Relaxed point defects in HfO2 (P42/mnm)

Each is one defect in a periodic cell, named by the atoms that it adds and removes. Nearby atoms may have rearranged, and its site needn't be the most stable one. Unless it was free, the lattice is the bulk crystal's, which may come from another functional.

One Hf vacancy (Hf31O64, net moment 2 μB), relaxed in r2SCAN:
95
Lattice="0 9.6764 -6.4406 9.6764 9.6764 -12.8813 0 -19.3528 0" pbc="T T T"
O 8.735 5.813 -17.719
O 8.682 10.668 -17.739
O 8.695 15.463 -17.727
O 8.713 0.96 -17.56
O 8.253 -1.487 -16.101
O 8.165 3.402 -16.069
Hf 9.628 4.87 -16.09
O 8.224 8.201 -16.097
Hf 9.518 9.832 -16.147
O 8.152 13.096 -16.129
Hf 9.622 14.549 -16.108
Hf 9.513 0.161 -15.998
O 8.671 10.679 -14.65
O 8.729 -3.867 -14.474
Hf 7.235 -2.414 -14.499
Hf 7.186 2.488 -14.478
O 8.704 5.793 -14.473
Hf 7.306 12.044 -14.482
O 8.68 0.994 -14.444
Hf 7.25 7.313 -14.448
O 8.181 -6.291 -12.876
Hf 9.669 -4.84 -12.878
O 6.318 -3.382 -12.878
O 8.166 -1.44 -12.877
O 6.288 1.494 -12.878
O 8.179 3.386 -12.878
Hf 9.643 4.852 -12.877
O 6.229 6.352 -12.878
O 8.108 8.145 -12.88
Hf 4.837 9.681 -12.878
O 6.289 11.169 -12.876
Hf 4.991 14.359 -12.88
Hf 7.339 -7.342 -11.276
O 3.958 -3.961 -11.296
Hf 7.236 -2.411 -11.256
O 5.74 -0.945 -11.261
O 3.887 0.978 -11.287
Hf 7.187 2.487 -11.274
O 5.734 3.94 -11.327
Hf 7.259 7.317 -11.31
O 3.86 10.615 -11.279
O 5.813 -5.816 -11.232
O 3.845 5.828 -11.21
O 5.738 8.754 -11.236
O 3.366 -6.303 -9.678
O 6.3 -3.368 -9.678
O 3.258 -1.413 -9.737
Hf 4.801 0.052 -9.668
O 6.254 1.521 -9.689
Hf 4.868 4.805 -9.691
Hf 4.804 -9.631 -9.649
O 6.272 -8.168 -9.629
Hf 4.891 -4.893 -9.626
O 3.354 3.379 -9.639
O 6.294 6.32 -9.639
O 3.293 8.236 -9.595
O 3.846 -3.849 -8.12
Hf 2.364 -2.367 -8.066
O 5.727 -0.929 -8.083
Hf 2.411 2.439 -8.058
O 5.798 3.875 -8.091
O 5.746 -10.618 -8.05
O 3.881 -8.707 -8.033
Hf 2.361 -7.253 -8.008
O 5.739 -5.742 -7.983
O 3.864 0.945 -8.033
O 3.947 5.727 -8.006
Hf 2.581 7.092 -8.039
O 0.603 9.071 -6.678
O 3.314 -11.144 -6.419
Hf 4.821 -9.646 -6.437
O 1.528 -8.111 -6.44
O 3.322 -6.232 -6.437
Hf 4.717 -4.72 -6.438
O 1.468 -3.336 -6.441
O 3.333 -1.471 -6.441
Hf 0.017 -0.02 -6.415
O 1.437 1.508 -6.436
O 3.379 3.356 -6.438
O 1.464 6.36 -6.419
Hf 2.357 -7.261 -4.87
Hf 2.609 -12.288 -4.841
O 0.92 -5.741 -4.795
Hf 2.368 -2.371 -4.814
O 0.911 -0.914 -4.818
Hf 2.408 2.438 -4.815
O 0.942 3.934 -4.821
O 1.41 -12.937 -3.296
O 1.484 -8.256 -3.22
O 1.438 -3.296 -3.154
O 1.472 1.449 -3.216
O 0.926 -15.406 -1.643
O 0.907 -10.586 -1.593
O 0.939 -5.748 -1.609
O 0.902 -0.905 -1.392
